Relaxed structures: SrMg2Sb2O8

In SrMg2Sb2O8, a fraction x of the Mg atoms was replaced by Zn. Every composition used one cell of 13 atoms with 2 of these sites, and the atoms and the lattice relaxed.

SrMg2Sb2O8 (P-3), relaxed in HSE06 (VASP):
{"group": "P-3", "cell": {"a": 5.683, "c": 8.067}, "sites": [["Mg", "2d", "1/3", "2/3", 0.2676], ["O", "2d", "1/3", "2/3", 0.5013], ["O", "6g", 0.0106, 0.3751, 0.8153], ["Sb", "2d", "1/3", "2/3", 0.7284], ["Sr", "1a", 0, 0, 0]]}

SrMg2Sb2O8 (P-3), relaxed in PBEsol (VASP):
{"group": "P-3", "cell": {"a": 5.68, "c": 8.034}, "sites": [["Mg", "2d", "1/3", "2/3", 0.2651], ["O", "2d", "1/3", "2/3", 0.5001], ["O", "6g", 0.0091, 0.3711, 0.8188], ["Sb", "2d", "1/3", "2/3", 0.7301], ["Sr", "1a", 0, 0, 0]]}

SrMg2Sb2O8 (P-3), relaxed in MS2 (VASP):
{"group": "P-3", "cell": {"a": 5.677, "c": 8.059}, "sites": [["Mg", "2d", "1/3", "2/3", 0.2665], ["O", "2d", "1/3", "2/3", 0.5], ["O", "6g", 0.0087, 0.3733, 0.8172], ["Sb", "2d", "1/3", "2/3", 0.7289], ["Sr", "1a", 0, 0, 0]]}

SrMgZnSb2O8 (P3), relaxed in PBEsol (VASP):
{"group": "P3", "cell": {"a": 5.661, "c": 8.053}, "sites": [["Mg", "1c", "2/3", "1/3", 0.7369], ["O", "1b", "1/3", "2/3", 0.4979], ["O", "1c", "2/3", "1/3", 0.5026], ["O", "3d", 0.0098, 0.3701, 0.8182], ["O", "3d", 0.3698, 0.3599, 0.1815], ["Sb", "1b", "1/3", "2/3", 0.7279], ["Sb", "1c", "2/3", "1/3", 0.2737], ["Sr", "1a", 0, 0, 0.9995], ["Zn", "1b", "1/3", "2/3", 0.2624]]}

SrMgZnSb2O8 (P3), relaxed in r2SCAN (VASP):
{"group": "P3", "cell": {"a": 5.665, "c": 8.044}, "sites": [["Mg", "1c", "2/3", "1/3", 0.7363], ["O", "1b", "1/3", "2/3", 0.4984], ["O", "1c", "2/3", "1/3", 0.5024], ["O", "3d", 0.0103, 0.374, 0.8169], ["O", "3d", 0.3722, 0.3604, 0.183], ["Sb", "1b", "1/3", "2/3", 0.7274], ["Sb", "1c", "2/3", "1/3", 0.2743], ["Sr", "1a", 0, 0, 0.9992], ["Zn", "1b", "1/3", "2/3", 0.2622]]}

SrMgZnSb2O8 (P3), relaxed in MS2 (VASP):
{"group": "P3", "cell": {"a": 5.659, "c": 8.106}, "sites": [["Mg", "1c", "2/3", "1/3", 0.7328], ["O", "1b", "1/3", "2/3", 0.5003], ["O", "1c", "2/3", "1/3", 0.5006], ["O", "3d", 0.0083, 0.372, 0.8163], ["O", "3d", 0.3713, 0.3618, 0.1829], ["Sb", "1b", "1/3", "2/3", 0.7282], ["Sb", "1c", "2/3", "1/3", 0.2735], ["Sr", "1a", 0, 0, 0.9993], ["Zn", "1b", "1/3", "2/3", 0.2677]]}

SrZn2Sb2O8 (P-3), unstable to distortion according to a learned potential, relaxed in PBEsol (VASP):
{"group": "P-3", "cell": {"a": 5.64, "c": 8.076}, "sites": [["O", "2d", "1/3", "2/3", 0.4949], ["O", "6g", 0.0109, 0.3686, 0.8177], ["Sb", "2d", "1/3", "2/3", 0.7236], ["Sr", "1a", 0, 0, 0], ["Zn", "2d", "1/3", "2/3", 0.2599]]}

SrZn2Sb2O8 (P-3), unstable to distortion according to a learned potential, relaxed in r2SCAN (VASP):
{"group": "P-3", "cell": {"a": 5.652, "c": 8.065}, "sites": [["O", "2d", "1/3", "2/3", 0.496], ["O", "6g", 0.0124, 0.3718, 0.8167], ["Sb", "2d", "1/3", "2/3", 0.724], ["Sr", "1a", 0, 0, 0], ["Zn", "2d", "1/3", "2/3", 0.2603]]}

SrZn2Sb2O8 (P-3), unstable to distortion according to a learned potential, relaxed in MS2 (VASP):
{"group": "P-3", "cell": {"a": 5.647, "c": 8.108}, "sites": [["O", "2d", "1/3", "2/3", 0.4961], ["O", "6g", 0.0112, 0.3705, 0.8165], ["Sb", "2d", "1/3", "2/3", 0.7235], ["Sr", "1a", 0, 0, 0], ["Zn", "2d", "1/3", "2/3", 0.2622]]}
